Relaxed crystal structures

AgCuSiTe3 (Cc), relaxed in r2SCAN:
{"group": "Cc", "cell": {"a": 12.85, "b": 7.451, "c": 7.052, "beta": 90.11}, "sites": [["Cu", "4a", 0.162, 0.1573, 0.005], ["Ag", "4a", 0.8359, 0.1665, 1.0007], ["Si", "4a", 0.0018, 0.3354, 0.4802], ["Te", "4a", 0.1569, 0.1614, 0.3675], ["Te", "4a", 0.8327, 0.1938, 0.3927], ["Te", "4a", 0.0124, 0.3386, 0.8552]]}

Ag3Cu3V2Te8 (R3m), relaxed in r2SCAN:
{"group": "R3m", "cell": {"a": 8.605, "c": 21.627}, "sites": [["V", "3a", 0, 0, 0.996], ["V", "3a", 0, 0, 0.5022], ["Ag", "9b", 0.1725, 0.8275, 0.0771], ["Cu", "9b", 0.8315, 0.1685, 0.9176], ["Te", "3a", 0, 0, 0.1157], ["Te", "3a", 0, 0, 0.6214], ["Te", "9b", 0.1614, 0.8386, 0.9516], ["Te", "9b", 0.166, 0.834, 0.4665]]}

CuAuSiTe3 (Cc), relaxed in r2SCAN:
{"group": "Cc", "cell": {"a": 12.746, "b": 7.387, "c": 7.046, "beta": 90.11}, "sites": [["Cu", "4a", 0.162, 0.1603, 0.005], ["Au", "4a", 0.8344, 0.1765, 0.0105], ["Si", "4a", -0.0001, 0.3329, 0.4817], ["Te", "4a", 0.1582, 0.1606, 0.368], ["Te", "4a", 0.8307, 0.1812, 0.3937], ["Te", "4a", 0.008, 0.3368, 0.8578]]}

CuAuSiTe3 (Cc), relaxed in r2SCAN:
{"group": "Cc", "cell": {"a": 7.322, "b": 12.945, "c": 7.354, "beta": 107.62}, "sites": [["Cu", "4a", 0.371, 0.2408, 0.616], ["Au", "4a", 0.4046, 0.4103, 0.1211], ["Si", "4a", 0.3631, 0.0825, 0.1014], ["Te", "4a", 0.996, 0.4175, 0.9782], ["Te", "4a", 0.0037, 0.0943, 0.0074], ["Te", "4a", 0.507, 0.2359, 0.9791]]}

CuAuSiTe3 (P21), relaxed in r2SCAN:
{"group": "P2_1", "cell": {"a": 7.382, "b": 7.049, "c": 7.381, "beta": 120.28}, "sites": [["Cu", "2a", 0.3346, 0.005, 0.3284], ["Au", "2a", -0.0082, 0.012, 0.6758], ["Si", "2a", 0.3362, 0.4824, 0.0031], ["Te", "2a", 0.356, 0.3673, 0.3353], ["Te", "2a", 0.0001, 0.3949, 0.6773], ["Te", "2a", 0.3423, 0.8582, 0.0142]]}

CuAuSiTe3 (Cm), relaxed in r2SCAN:
{"group": "Cm", "cell": {"a": 7.386, "b": 12.754, "c": 7.065, "beta": 89.92}, "sites": [["Cu", "4b", 0.168, 0.1613, 0], ["Au", "4b", 0.8449, 0.1659, 0.5198], ["Si", "2a", 0.3357, 0, 0.4787], ["Si", "2a", 0.6643, 0, 0.986], ["Te", "4b", 0.1812, 0.1616, 0.3643], ["Te", "4b", 0.831, 0.167, 0.8972], ["Te", "2a", 0.332, 0, 0.8565], ["Te", "2a", 0.6642, 0, 0.3583]]}
